Relaxed point defects in LaPt4 (P6/mmm)

Each is one defect in a periodic cell, named by the atoms that it adds and removes. Nearby atoms may have rearranged, and its site needn't be the most stable one. Unless it was free, the lattice is the bulk crystal's, which may come from another functional.

One interstitial C atom (CLa12Pt48), relaxed in r2SCAN with the lattice free:
61
Lattice="-8.1281 -4.6928 0 8.1281 -4.6928 0 0 0 14.9232" pbc="T T T"
Pt -4.053 -7.018 2.177
Pt 4.056 -7.018 2.177
Pt -5.442 -4.698 2.177
Pt 5.445 -4.698 2.177
Pt -1.368 -2.368 2.177
Pt 1.371 -2.368 2.177
Pt -1.379 -7.056 2.279
Pt 1.382 -7.056 2.279
Pt 0.001 -4.664 2.279
C 0.001 -6.259 3.724
La -2.822 -4.629 3.724
La 2.825 -4.629 3.724
La 0.001 -0.133 3.724
Pt -1.379 -7.056 5.169
Pt 1.382 -7.056 5.169
Pt 0.001 -4.664 5.169
Pt -4.053 -7.018 5.272
Pt 4.056 -7.018 5.272
Pt -5.442 -4.698 5.272
Pt 5.445 -4.698 5.272
Pt -1.368 -2.368 5.272
Pt 1.371 -2.368 5.272
La 0.001 -9.381 7.456
Pt -2.661 -7.796 7.485
Pt 2.664 -7.796 7.485
Pt 0.001 -6.259 7.471
La -2.703 -4.698 7.456
La 2.705 -4.698 7.456
Pt 0.001 -3.185 7.485
Pt -2.708 -1.566 7.503
Pt 2.711 -1.566 7.503
Pt -1.351 -7.039 9.742
Pt 1.353 -7.039 9.742
Pt -5.418 -4.693 9.727
Pt 0.001 -4.697 9.742
Pt 5.42 -4.693 9.727
Pt -4.064 -2.349 9.727
Pt -1.352 -2.349 9.727
Pt 1.355 -2.349 9.727
Pt 4.067 -2.349 9.727
La -2.717 -4.689 11.186
La 2.719 -4.689 11.186
La 0.001 -0.012 11.186
Pt -1.351 -7.039 12.63
Pt 1.353 -7.039 12.63
Pt -5.418 -4.693 12.645
Pt 0.001 -4.697 12.63
Pt 5.42 -4.693 12.645
Pt -4.064 -2.349 12.645
Pt -1.352 -2.349 12.645
Pt 1.355 -2.349 12.645
Pt 4.067 -2.349 12.645
La 0.001 -9.381 14.916
Pt -2.661 -7.796 14.887
Pt 2.664 -7.796 14.887
Pt 0.001 -6.259 14.901
La -2.703 -4.698 14.916
La 2.705 -4.698 14.916
Pt 0.001 -3.185 14.887
Pt -2.708 -1.566 14.869
Pt 2.711 -1.566 14.869
